Relaxed crystal structures

K2(OH)Br (P21/m), relaxed in r2SCAN:
{"group": "P2_1/m", "cell": {"a": 6.714, "b": 4.247, "c": 8.462, "beta": 108.11}, "sites": [["K", "2e", 0.2046, 0.25, 0.3817], ["K", "2e", 0.2098, 0.25, 0.9659], ["O", "2e", 0.8137, 0.25, 0.8281], ["H", "2e", 0.6626, 0.25, 0.7886], ["Br", "2e", 0.678, 0.25, 0.3001]]}

KOH (Cmc21), relaxed in r2SCAN:
{"group": "Cmc2_1", "cell": {"a": 3.922, "b": 10.48, "c": 3.966}, "sites": [["K", "4a", 0, 0.1398, 0], ["O", "4a", 0, 0.3944, 0.0205], ["H", "4a", 0, 0.4659, 0.864]]}

K2TaO3(OH) (Cm), relaxed in r2SCAN:
{"group": "Im", "cell": {"a": 3.961, "b": 4.011, "c": 13.842, "beta": 94.15}, "sites": [["Ta", "2a", 0, 0, 0.982], ["O", "2a", 0.5045, 0, -0.0004], ["O", "2a", 0.0048, 0.5, -0.0069], ["O", "2a", -0.0314, 0, 0.8489], ["O", "2a", 1.0127, 0, 0.1454], ["H", "2a", 0.2321, 0, 0.1793], ["K", "2a", 0.5578, 0.5, 0.1377], ["K", "2a", 0.4616, 0.5, 0.8433]]}

K2TaO3F (I4mm), relaxed in r2SCAN:
{"group": "I4mm", "cell": {"a": 3.95, "c": 13.701}, "sites": [["K", "2a", 0, 0, 0], ["K", "2a", 0, 0, 0.3084], ["Ta", "2a", 0, 0, 0.6465], ["O", "2a", 0, 0, 0.513], ["O", "4b", 0, 0.5, 0.1632], ["F", "2a", 0, 0, 0.809]]}

K4Nb3O8(OH)2 (Amm2), relaxed in r2SCAN:
{"group": "Amm2", "cell": {"a": 4.01, "b": 28.898, "c": 4.005}, "sites": [["K", "4d", 0, 0.0686, 0], ["K", "4d", 0, 0.2037, 0.0048], ["Nb", "2b", 0.5, 0, 0.5001], ["Nb", "4e", 0.5, 0.1368, 0.5], ["O", "2a", 0, 0, 0.5001], ["O", "2b", 0.5, 0, 0.0001], ["O", "4d", 0, 0.1406, 0.5003], ["O", "4e", 0.5, 0.0711, 0.5001], ["O", "4e", 0.5, 0.1418, 0.9991], ["O", "4e", 0.5, 0.2146, 0.4741], ["H", "4e", 0.5, 0.2356, 0.6641]]}

K4Nb3O8F2 (Cmmm), no spin, relaxed in r2SCAN:
{"group": "Cmmm", "cell": {"a": 3.992, "b": 29.757, "c": 3.969}, "sites": [["K", "4i", 0, 0.067, 0], ["K", "4i", 0, 0.2034, 0], ["Nb", "2c", 0.5, 0, 0.5], ["Nb", "4j", 0, 0.3669, 0.5], ["O", "2b", 0.5, 0, 0], ["O", "2d", 0, 0, 0.5], ["O", "4i", 0, 0.3613, 0], ["O", "4j", 0, 0.1381, 0.5], ["O", "4j", 0, 0.4305, 0.5], ["F", "4j", 0, 0.294, 0.5]]}

K4Ta3O8(OH)2 (Amm2), relaxed in r2SCAN:
{"group": "Amm2", "cell": {"a": 4.006, "b": 28.785, "c": 4.002}, "sites": [["K", "4d", 0, 0.0686, 0], ["K", "4d", 0, 0.2038, 0.005], ["Ta", "2b", 0.5, 0, 0.5001], ["Ta", "4e", 0.5, 0.137, 0.4999], ["O", "2a", 0, 0, 0.5002], ["O", "2b", 0.5, 0, 0.0002], ["O", "4d", 0, 0.1409, 0.5004], ["O", "4e", 0.5, 0.0709, 0.5001], ["O", "4e", 0.5, 0.1421, 0.9993], ["O", "4e", 0.5, 0.2144, 0.4742], ["H", "4e", 0.5, 0.2353, 0.6654]]}

K2HAsO4 (P21), relaxed in r2SCAN:
{"group": "P2_1", "cell": {"a": 6.212, "b": 7.895, "c": 5.995, "beta": 118.5}, "sites": [["K", "2a", -0.0031, 0, 0.0068], ["K", "2a", 0.7344, 0.2474, 0.3531], ["As", "2a", 0.3819, 0.2638, 0.6812], ["O", "2a", 0.305, 0.081, 0.8025], ["O", "2a", 0.3268, 0.4283, 0.827], ["O", "2a", 0.6796, 0.2482, 0.7682], ["O", "2a", 0.1911, 0.2584, 0.3706], ["H", "2a", 0.4534, 0.0268, 0.948]]}
